Relaxed surfaces of Hg3TeS2 (Cc)

Miller indices refer to the conventional cell with roughly a = 7.6 Å, b = 13.2 Å, c = 7.6 Å, beta = 109.4°. A slab's termination, or an adsorbate's site, needn't be the most stable one. Unless it was free, the lattice is the bulk crystal's, which may come from another functional.

A (010) slab (12 Hg, 8 S and 4 Te atoms), relaxed in r2SCAN+rVV10:
24
Lattice="7.4593 0 0 2.4815 7.0348 0 0 0 25.1572" pbc="T T F"
Te 5.121 6.044 6.868
S 7.481 2.536 7.083
Hg 0.331 0.171 7.811
Hg 5.348 3.513 7.979
Hg 1.469 3.473 8.9
Hg 6.342 6.997 9.162
S 8.738 6.002 9.375
S 3.737 2.513 9.579
Te 7.481 2.544 11.294
S 4.99 6.04 11.332
Hg 2.538 6.788 11.55
Hg 4.934 3.533 11.87
Hg 3.693 0.016 13.287
Hg 1.297 3.271 13.607
S 3.75 2.523 13.825
Te 8.721 6.061 13.863
S 4.978 6.03 15.578
S 7.497 2.485 15.782
Hg 5.101 3.48 15.995
Hg 2.71 6.991 16.257
Hg 6.589 7.031 17.179
Hg 1.572 3.689 17.346
S 8.721 6.053 18.075
Te 3.88 2.527 18.289

A (010) slab with HgTe beyond the crystal's formula (10 Hg, 6 S and 4 Te atoms), relaxed in r2SCAN+rVV10:
20
Lattice="7.4593 0 0 2.4815 7.0348 0 0 0 23.4138" pbc="T T F"
Te 7.628 2.627 6.972
S 5.081 6.052 7.305
Hg 0.401 0.039 7.847
Hg 5.257 3.635 7.939
Hg 6.139 7.03 9.372
Hg 1.17 3.143 9.519
S 3.725 2.541 9.568
Te 8.694 5.975 9.711
Hg 5.152 3.49 11.536
S 5.05 6.064 11.65
S 7.539 2.547 11.764
Hg 2.663 7.008 11.878
Te 3.723 2.457 13.702
S 8.695 6.058 13.846
Hg 6.14 6.661 13.895
Hg 8.628 3.512 14.042
Hg 0.287 0.118 15.474
Hg 5.372 3.556 15.566
S 7.57 2.534 16.108
Te 5.139 6.144 16.442

A (010) slab with Hg2 beyond the crystal's formula (26 Hg, 16 S and 8 Te atoms), relaxed in r2SCAN+rVV10:
50
Lattice="7.4593 0 0 -2.4963 14.0696 0 0 0 29.8977" pbc="T T F"
Hg 7.018 2.266 8.263
Te 1.446 5.987 9.231
Te 3.901 12.947 9.248
S 3.778 2.439 9.443
S -1.192 9.464 9.455
Hg 4.089 0.071 10.158
Hg 1.572 3.405 10.229
Hg -0.885 7.094 10.18
Hg 4.134 10.405 10.368
Hg 5.224 3.338 11.29
Hg 0.243 10.405 11.285
Hg -2.348 13.967 11.525
Hg 2.636 6.875 11.563
S 5.041 5.886 11.735
S 0.049 12.942 11.718
S 0.056 2.428 11.978
S 2.509 9.441 11.967
Te 3.78 2.438 13.677
S 1.293 5.942 13.713
Te -1.193 9.476 13.68
S 3.771 12.986 13.692
Hg -1.172 6.681 13.901
Hg 1.305 13.709 13.889
Hg 3.714 10.484 14.223
Hg 1.239 3.441 14.259
Hg 2.486 6.965 15.663
Hg 4.948 13.996 15.655
Hg 5.052 3.16 15.997
Hg 0.057 10.194 16.015
S 0.051 2.426 16.21
Te 5.027 5.956 16.228
S 2.531 9.468 16.183
Te 0.04 12.992 16.215
S 1.296 5.946 17.93
S 3.746 12.961 17.923
S 3.786 2.393 18.169
S -1.183 9.403 18.178
Hg 3.869 10.398 18.333
Hg 1.392 3.415 18.379
Hg -0.996 6.854 18.62
Hg 1.48 13.926 18.606
Hg -2.091 13.926 19.523
Hg 5.325 3.585 19.736
Hg 2.813 6.922 19.681
Hg 0.355 10.616 19.726
S 0.044 12.989 20.437
S 5.017 5.951 20.462
Te 0.174 2.395 20.651
Te 2.687 9.508 20.669
Hg 0.798 5.784 21.644

A (010) slab with Hg7Te beyond the crystal's formula (16 Hg, 6 S and 4 Te atoms), relaxed in r2SCAN+rVV10:
26
Lattice="7.4593 0 0 2.4815 7.0348 0 0 0 31.0418" pbc="T T F"
Hg 1.847 4.888 8.163
Hg 6.692 3.324 9.351
Hg 4.475 5.718 9.407
Te 3.458 2.642 10.759
S 8.502 6.113 11.182
Hg 6.174 6.983 11.386
Hg 8.512 3.622 11.711
Hg 4.544 3.287 13.235
Hg 6.963 0.045 13.314
S 7.057 2.603 13.449
Te 4.61 6.09 13.479
Hg 8.543 3.548 15.388
S 3.453 2.601 15.499
S 8.423 6.119 15.543
Hg 3.573 0.031 15.654
Te 7.099 2.572 17.562
S 4.568 6.12 17.593
Hg 4.474 3.563 17.728
Hg 9.514 6.805 17.807
Hg 3.541 0.104 19.331
Hg 8.663 3.466 19.655
S 3.532 2.596 19.86
Te 8.428 6.159 20.283
Hg 6.963 2.201 21.634
Hg 4.204 6.841 21.691
Hg 4.336 1.37 22.879

A (13-3) slab (30 Hg, 20 S and 10 Te atoms), relaxed in r2SCAN+rVV10 with the first 12 atoms held:
60
Lattice="12.9318 0 0 -4.2829 12.2068 0 0 0 23.2497" pbc="T T F"
Hg 0.651 6.679 11.441
Hg 4.86 0.76 11.506
S 7.07 11.292 11.531
Hg 0.565 0.418 11.555
Hg 9.423 0.807 11.605
S -1.491 5.278 11.559
Te 7.156 5.256 11.558
Hg 4.919 6.927 11.552
S -1.468 11.394 11.568
Te 2.871 11.376 11.57
S 2.869 5.363 11.654
Hg 9.456 6.881 11.809
Te 2.826 11.401 6.824
Te 2.847 5.223 6.935
S 7.101 5.118 7.153
S -1.498 5.187 7.197
S -1.331 11.28 7.203
S 7.023 11.298 7.191
Hg -3.621 12.031 7.57
Hg 9.243 6.171 7.753
Hg 0.542 6.464 7.808
Hg 4.906 0.502 7.873
Hg 9.311 0.465 7.895
Hg 5.136 6.46 7.871
Hg 2.788 9.883 9.15
Hg 7.131 3.611 9.214
Te 0.742 2.128 9.328
Hg 6.982 9.878 9.302
Hg 11.497 3.829 9.356
S 4.909 8.384 9.435
Te 9.336 8.386 9.425
Hg -1.272 9.975 9.4
S 9.343 2.339 9.501
S 4.917 2.36 9.493
Hg 2.835 4.04 9.468
S 0.715 8.337 9.458
S 4.988 2.265 13.634
S 9.276 2.348 13.646
S 4.938 8.449 13.637
Te 0.674 2.205 13.746
S 9.33 8.538 13.732
Hg 7.087 9.92 13.727
Hg -1.381 9.994 13.737
Hg 2.964 3.83 13.782
Hg 11.36 3.889 13.756
Te 0.677 8.152 13.849
Hg 7.079 3.752 13.944
Hg 2.802 9.91 14.068
Hg 4.935 0.349 15.237
Hg 9.268 0.453 15.243
Hg 4.993 6.574 15.233
Hg 9.314 6.619 15.294
Hg 0.738 0.087 15.54
Hg 0.681 5.848 15.64
S -1.634 5.182 15.951
S 2.991 5.176 15.951
S -1.334 11.278 15.959
S 2.835 11.555 15.96
Te 7.149 5.235 16.302
Te 7.022 11.122 16.252

A (010) slab (18 Hg, 12 S and 6 Te atoms), relaxed in r2SCAN+rVV10:
36
Lattice="7.4593 0 0 2.4815 7.0348 0 0 0 31.6411" pbc="T T F"
Te 5.166 6.096 6.857
S 7.533 2.573 7.097
Hg 0.362 0.195 7.776
Hg 5.368 3.541 7.892
Hg 1.429 3.507 8.997
S 8.752 6.049 9.346
Hg 6.291 6.942 9.251
S 3.758 2.517 9.479
Te 7.594 2.58 11.432
S 5.047 6.064 11.394
Hg 2.587 6.819 11.454
Hg 4.965 3.496 11.622
Hg 6.167 7.02 13.473
S 3.78 2.545 13.657
Te 8.76 6.028 13.771
Hg 1.302 3.215 13.898
Hg 5.144 3.496 15.627
S 5.029 6.066 15.643
S 7.518 2.549 15.998
Hg 2.655 7.013 16.014
Hg 6.273 6.732 17.743
Te 3.79 2.511 17.871
S 8.751 6.062 17.984
Hg 8.656 3.503 18.168
Hg 2.476 7.013 20.019
S 7.536 2.547 20.247
Hg 5.076 3.301 20.187
Te 5.105 6.097 20.209
S 8.729 6.034 22.162
S 3.782 2.532 22.295
Hg 1.32 3.425 22.39
Hg 6.4 7.025 22.644
Hg 0.398 0.024 23.749
Hg 5.332 3.712 23.865
S 5.044 6.09 24.544
Te 7.655 2.578 24.784

A (31-1) slab (30 Hg, 20 S and 10 Te atoms), relaxed in r2SCAN+rVV10 with the first 20 atoms held:
60
Lattice="9.6482 0 0 3.9065 14.4412 0 0 0 25.7266" pbc="T T F"
Hg 8.424 14.073 11.127
S 2.649 1.417 11.224
Hg 6.692 7.088 11.189
S 4.768 8.814 11.271
Te 5.639 4.628 12.014
S 7.565 11.838 12.041
Hg 7.834 2.897 12.051
Hg 9.395 10.046 12.131
Te 6.575 0.487 12.823
Hg 12.351 12.849 12.769
S 8.529 7.726 12.858
Hg 10.408 5.986 12.962
Hg 1.852 1.934 13.631
Hg 3.584 8.919 13.569
S 9.576 3.66 13.713
S 11.364 10.705 13.666
S 2.725 6.684 14.482
Hg 6.901 12.184 14.493
Te 4.705 13.916 14.456
Hg 4.555 4.892 14.573
S 3.906 7.615 6.792
Te 1.659 1.053 6.997
Hg 4.402 5.413 7.365
Te 6.375 10.962 7.702
Hg 7.364 13.61 7.738
S 4.561 3.12 7.894
Hg 8.152 9.103 8.548
Hg 6.743 2.908 8.741
S 7.326 6.677 8.713
S 9.612 14.229 8.801
Hg 4.079 8.265 9.043
Hg 10.567 12.093 9.221
Hg 0.574 0.196 9.256
Hg 9.293 5.441 9.441
Te 10.685 9.484 9.619
S 8.884 2.807 9.687
Hg 3.449 3.554 10.38
Te 2.074 5.948 10.429
Hg 5.665 11.229 10.407
S 3.537 12.685 10.384
Te 5.757 9.694 15.16
Hg 7.962 7.733 15.329
Hg 5.937 1.14 15.415
S 3.727 2.576 15.355
S 6.732 5.467 15.929
S 8.89 12.967 15.875
Hg 8.828 3.542 16.193
Hg 10.664 10.927 16.175
Hg 11.468 6.955 16.915
Hg 13.084 14.129 16.971
S 7.546 1.623 17.2
Hg 4.084 10.106 17.312
Hg 2.225 2.534 17.403
Hg 5.35 6.648 17.405
Te 9.392 8.8 17.365
Hg 7.289 13.736 17.4
S 12.256 11.941 17.901
Te 10.43 4.693 18.158
S 1.706 0.37 18.583
S 3.763 7.889 18.552

A (110) slab (12 Hg, 8 S and 4 Te atoms), relaxed in r2SCAN+rVV10 with the first 9 atoms held:
24
Lattice="7.4596 0 0 -1.2407 7.3764 0 0 0 25.6873" pbc="T T F"
Hg 1.216 0.736 11.025
Te 1.266 5.647 11.332
Hg 3.889 6.307 12.04
Te 4.995 3.726 12.374
Hg 0.159 3.96 13.313
S 1.298 1.708 13.421
Hg 3.705 2.124 14.273
S 3.754 7.29 14.404
Hg -0.018 0.243 15.09
S 2.608 5.806 7.149
S 6.209 3.848 7.833
Hg 3.118 0.433 8.088
Hg 4.851 5.801 8.45
Hg 0.979 4.513 8.793
S 2.506 2.297 9.352
Hg 5.257 2.701 9.867
S 6.272 0.267 10.115
S 0.123 5.434 15.388
S 3.774 3.651 16.291
Hg 2.408 5.93 16.471
Hg 6.285 3.585 16.59
Te -0.01 1.415 17.683
Hg 2.72 1.723 17.681
Te 3.064 7.179 18.741

A (11-3) slab (30 Hg, 20 S and 10 Te atoms), relaxed in r2SCAN+rVV10 with the first 20 atoms held:
60
Lattice="7.48 0 0 -2.4405 18.6262 0 0 0 25.7599" pbc="T T F"
Hg 2.14 0.931 11.17
Hg 4.945 10.395 11.232
S 5.89 7.987 11.257
S 1.143 17.414 11.304
Hg 0.945 12.451 12.014
S 7.226 0.718 12.06
Te 2.299 10.011 12.065
Hg 6.234 3.075 12.244
Hg 2.25 5.176 12.845
Te 3.506 2.683 12.874
S -1.452 12.035 12.877
Hg 4.58 14.149 12.962
Hg 5.901 6.918 13.612
S -0.135 4.775 13.746
S 2.171 13.974 13.699
Hg 1.225 16.382 13.674
S 3.507 6.705 14.502
Te -1.42 15.998 14.507
Hg 4.705 18.438 14.456
Hg 2.515 9.062 14.686
Te -0.173 16.493 6.6
S 5.018 7.517 7.13
Hg -2.324 17.747 7.361
Hg 3.171 8.899 7.516
Te 0.56 9.318 7.648
S 2.989 18.344 8.088
Hg -0.151 11.75 8.717
S 2.362 1.863 8.769
Hg 5.002 2.045 8.76
S 4.821 11.25 8.797
Hg 0.365 16.388 9.204
Hg 4.793 6.55 9.351
Hg 3.477 13.196 9.415
Hg 1.991 4.081 9.506
Te 6.342 4.187 9.616
S 1.056 13.638 9.72
Hg 0.723 8.421 10.299
Te 5.081 15.264 10.393
S 2.348 6.231 10.489
Hg 3.626 17.576 10.557
S 2.263 18.144 15.234
Hg -1.06 11.319 15.259
Te -0.175 8.622 15.445
Hg 3.493 1.986 15.534
S 3.71 10.978 15.897
S 0.899 1.538 15.965
Hg -0.378 4.009 16.184
Hg 2.16 13.266 16.239
Hg 3.357 5.645 16.837
S -0.09 12.595 17.12
Hg -1.322 14.812 17.091
Hg 2.234 16.62 17.191
Hg -0.88 18.448 17.421
Te 4.782 3.316 17.51
Hg 4.187 9.301 17.454
Hg -0.627 6.922 17.775
S 1.095 5.236 17.9
Te 3.626 14.56 18.22
S 0.013 16.644 18.56
S 4.622 7.374 18.677

A (22-1) slab (24 Hg, 16 S and 8 Te atoms), relaxed in r2SCAN+rVV10 with the first 17 atoms held:
48
Lattice="7.48 0 0 -1.2447 14.2351 0 0 0 26.7079" pbc="T T F"
Hg 0.819 1.142 11.239
S 5.89 0.42 11.468
Hg 4.656 12.085 11.761
S 2.262 11.213 12.036
Hg 2.182 8.691 12.491
S -0.214 7.737 12.577
Hg -0.232 5.221 13.068
S 4.863 4.243 13.187
Hg 4.945 1.679 13.521
Te 2.299 0.767 13.619
Te 6.022 11.524 14.14
Hg 1.27 12.266 14.152
Hg 5.817 8.751 14.434
S 3.408 8.029 14.663
Hg 3.419 5.459 14.957
S 1.025 4.587 15.231
Hg 0.945 2.065 15.686
Te 4.714 14.052 6.864
Te 2.004 10.571 7.362
Hg 0.796 0.006 8.032
S -0.471 7.326 8.13
Hg 4.426 11.488 8.165
S 4.596 3.631 8.702
Hg 1.824 8.092 8.667
Hg 6.601 5.059 8.931
Hg 5.117 1.251 9.185
S 2.562 0.06 9.571
Hg 1.189 11.645 9.795
S 6.083 10.961 9.915
Hg 6.143 8.385 10.344
Te 3.579 7.262 10.53
Te 0.924 3.921 10.81
Hg 3.714 4.323 10.975
S 5.923 1.359 15.819
S 2.554 11.856 16.268
Hg 4.946 13.188 16.267
Hg 2.241 9.305 16.685
Te -0.218 8.044 16.779
Te 4.891 5.087 17.403
Hg 0.736 12.918 17.518
Hg 3.676 2.742 17.642
Hg 0.109 4.973 17.755
S 1.874 1.227 17.948
Hg 5.731 9.873 18.054
S 5.999 12.315 18.415
S 3.429 9.203 18.97
Hg 2.773 6.937 19.137
S 1.731 4.868 19.512

A (31-1) slab (30 Hg, 20 S and 10 Te atoms), relaxed in r2SCAN+rVV10 with the first 24 atoms held:
60
Lattice="9.6482 0 0 3.9065 14.4412 0 0 0 26.505" pbc="T T F"
S 3.689 2.572 11.241
Hg 7.511 7.695 11.152
Te 5.641 9.774 11.206
Hg 5.568 0.832 11.345
Hg 8.393 3.765 11.952
S 6.524 5.551 12.049
Hg 10.567 11.221 12.014
S 8.642 12.948 12.096
Te 9.514 8.762 12.839
S 7.533 1.53 12.865
Hg 2.061 7.03 12.876
Hg 13.27 14.179 12.956
Hg 2.671 2.541 13.594
Te 10.449 4.62 13.648
S 12.404 11.859 13.683
Hg 4.635 10.119 13.787
Hg 7.459 13.052 14.394
S 1.684 0.397 14.491
Hg 5.727 6.067 14.456
S 3.803 7.794 14.538
Hg 6.869 1.876 15.317
Te 4.674 3.608 15.281
S 6.6 10.817 15.307
Hg 8.43 9.025 15.398
S 5.339 9.234 7.207
Hg 5.385 6.919 7.53
Te 5.281 4.31 7.733
S 8.119 12.012 7.973
Hg 8.358 9.704 8.185
Te 6.173 0.499 8.562
S 8.487 7.352 8.647
Hg 7.598 2.783 8.785
Hg 3.739 9.788 8.908
Hg 11.974 13.187 9.374
Hg 10.661 6.988 9.504
S 9.584 3.942 9.626
S 11.286 10.767 9.553
Hg 1.37 2.013 10.195
Hg 7.218 11.85 10.245
Hg 4.634 4.82 10.384
Te 4.834 13.786 10.404
S 3.127 6.966 10.508
Te 9.695 13.77 16.016
S 7.586 6.668 16.118
Hg 11.718 11.502 16.18
Hg 9.798 5.193 16.253
S 8.815 2.648 16.751
Hg 2.617 7.922 16.923
Hg 0.902 0.563 16.972
S 10.353 9.611 16.962
Hg 5.277 10.769 17.405
Hg 4.149 0.544 17.644
Hg 3.399 4.036 17.8
S 1.671 5.808 18.051
Hg 6.028 6.718 18.072
Te 3.591 12.858 18.103
Hg 7.202 3.458 18.242
S 2.461 1.76 18.699
Te 4.481 8.711 18.982
S 5.523 4.558 19.392

A (021) slab (36 Hg, 24 S and 12 Te atoms), relaxed in r2SCAN+rVV10 with the first 30 atoms held:
72
Lattice="9.6482 0 0 1.93 14.7931 0 0 0 28.5631" pbc="T T F"
Te 5.512 5.403 11.594
Te 6.477 12.8 11.594
Hg 1.793 2.085 11.898
Hg 2.758 9.481 11.898
S 1.575 7.219 12.319
S 2.54 14.616 12.319
Hg 7.515 3.88 12.883
Hg 8.48 11.276 12.883
S 6.497 1.545 13.177
S 7.462 8.941 13.177
Hg 3.316 5.679 13.304
Hg 4.281 13.075 13.304
S 2.652 3.298 13.985
Hg 9.299 7.377 14.04
S 3.617 10.694 13.985
Hg 10.264 14.773 14.04
Hg 4.617 1.889 14.886
S 8.502 5.064 14.883
Hg 5.582 9.285 14.886
S 9.467 12.461 14.883
Te 4.576 6.777 15.585
Te 5.541 14.173 15.585
Hg 0.822 3.635 15.748
Hg 1.787 11.032 15.748
Te 9.387 1.136 16.362
Te 10.352 8.533 16.362
Hg 6.633 5.214 16.665
Hg 7.598 12.611 16.665
S 5.45 2.953 17.086
S 6.415 10.349 17.086
S 5.987 3.565 7.2
S 7.227 11.53 7.386
S 2.585 5.983 8.222
S 3.421 13.284 8.219
Hg 8.387 13.388 8.212
Hg 7.723 3.386 8.743
Hg 8.445 9.82 8.674
Hg 2.609 0.376 9.017
Hg 4.678 4.578 8.987
S 8.322 7.418 8.98
Hg 3.735 7.824 9.04
S 7.59 0.354 9.243
Hg 5.242 11.832 9.215
Hg 10.412 6.347 10.032
S 3.717 2.091 10.146
S 4.851 9.482 10.247
Hg 11.294 13.441 10.219
Te 9.439 3.755 10.746
Te 10.296 10.901 10.659
Hg 5.673 0.523 11.015
Hg 6.948 7.738 11.042
Hg 3.539 14.202 17.521
Hg 2.672 6.963 17.62
S 1.726 4.566 18.04
Hg 8.166 8.697 18.08
S 2.716 11.871 18.094
Hg 7.305 1.613 18.222
S 8.565 13.871 18.706
S 7.264 6.431 18.832
Hg 4.676 10.19 18.92
Hg 3.842 3.222 19.078
Hg 9.145 4.87 19.1
Hg 10.115 11.887 19.185
S 2.981 0.621 19.464
S 3.209 8.306 19.743
Hg 6.417 13.447 20.021
Hg 0.873 1.487 20.27
Hg 4.408 6.403 20.531
Te 8.785 9.956 20.645
Te 8.191 2.684 20.706
Te 6.284 11.014 21.25
Te 4.907 4.013 21.464

A (112) slab (48 Hg, 32 S and 16 Te atoms), relaxed in r2SCAN+rVV10 with the first 36 atoms held:
96
Lattice="14.9601 0 0 1.1958 16.6427 0 0 0 25.2777" pbc="T T F"
Te 7.078 6.212 10.796
Te 14.558 6.212 10.796
Hg 1.078 3.823 11.103
Hg 8.558 3.823 11.103
Te 5.83 13.546 11.256
Te 13.31 13.546 11.256
Hg 7.196 11.106 11.384
Hg 14.676 11.106 11.384
Hg 4.714 1.974 11.704
Hg 12.194 1.974 11.704
S 3.487 4.245 11.732
S 10.967 4.245 11.732
Hg 3.366 9.36 12.141
Hg 10.846 9.36 12.141
S 2.11 11.614 12.145
S 9.59 11.614 12.145
S 7.11 2.324 12.596
S 14.59 2.324 12.596
Hg 0.714 0.003 12.681
Hg 8.194 0.003 12.681
S 5.752 9.748 13.047
S 13.232 9.748 13.047
Hg 6.862 7.491 13.273
Hg 14.342 7.491 13.273
Te 3.359 0.353 13.529
Te 10.839 0.353 13.529
Hg 6.035 14.606 13.836
Hg 13.515 14.606 13.836
Te 2.111 7.687 13.99
Te 9.591 7.687 13.99
Hg 3.477 5.246 14.117
Hg 10.957 5.246 14.117
Hg 2.19 12.757 14.437
Hg 9.67 12.757 14.437
S 8.444 15.028 14.465
S 15.924 15.028 14.465
S 6.172 13.558 7.388
S 4.194 4.717 7.512
S 11.653 4.69 7.516
Te 4.033 12.472 7.598
Te 10.695 12.455 7.691
Hg 6.084 3.404 8.029
Hg 13.548 3.369 8.006
Hg 8.037 11.979 7.987
Te 1.198 3.015 8.31
Te 8.697 3.034 8.306
Hg 12.23 10.383 8.655
Hg 4.578 10.042 8.765
S 14.737 10.483 8.858
S 7.138 9.899 9.076
Hg 2.077 0.646 9.336
Hg 9.513 0.645 9.336
S 12.054 1.027 9.292
S 4.602 1.064 9.282
Hg 0.736 8.353 9.566
Hg 11.949 5.642 9.733
Hg 4.324 5.713 9.724
Hg 8.805 7.991 9.706
Hg 6.836 15.539 9.685
S 3.323 8.211 9.828
S 11.221 8.312 9.806
Hg 14.505 15.726 10.009
Hg 3.208 13.001 10.291
Hg 10.638 13.212 10.411
S 2.024 15.412 10.377
S 9.368 15.485 10.36
S 5.935 5.572 14.831
Hg 14.415 3.259 14.936
S 13.389 5.707 14.889
Hg 7.492 3.149 14.977
S 4.699 12.91 15.274
S 12.161 12.937 15.278
Hg 13.693 10.575 15.43
Hg 6.13 10.526 15.488
S 2.103 3.6 15.597
S 9.65 3.97 15.891
Hg 10.866 1.773 16.001
Hg 3.608 1.401 16.134
Hg 10.178 9.389 16.088
Hg 5.359 7.298 16.3
Hg 8.67 16.602 16.414
Hg 16.051 16.633 16.39
Hg 2.223 9.085 16.483
Te 0.977 11.541 16.644
Te 8.442 11.455 16.626
Hg 4.06 14.637 16.716
Hg 11.608 14.725 16.685
Hg 13.616 7.348 16.752
Hg 1.545 5.39 17.004
Te 6.019 2.119 17.18
Te 13.38 2.098 17.213
S 4.696 9.262 17.328
S 12.332 9.348 17.286
S 9.662 0.003 17.732
S 3.293 16.564 17.755
S 0.862 7.329 18.077
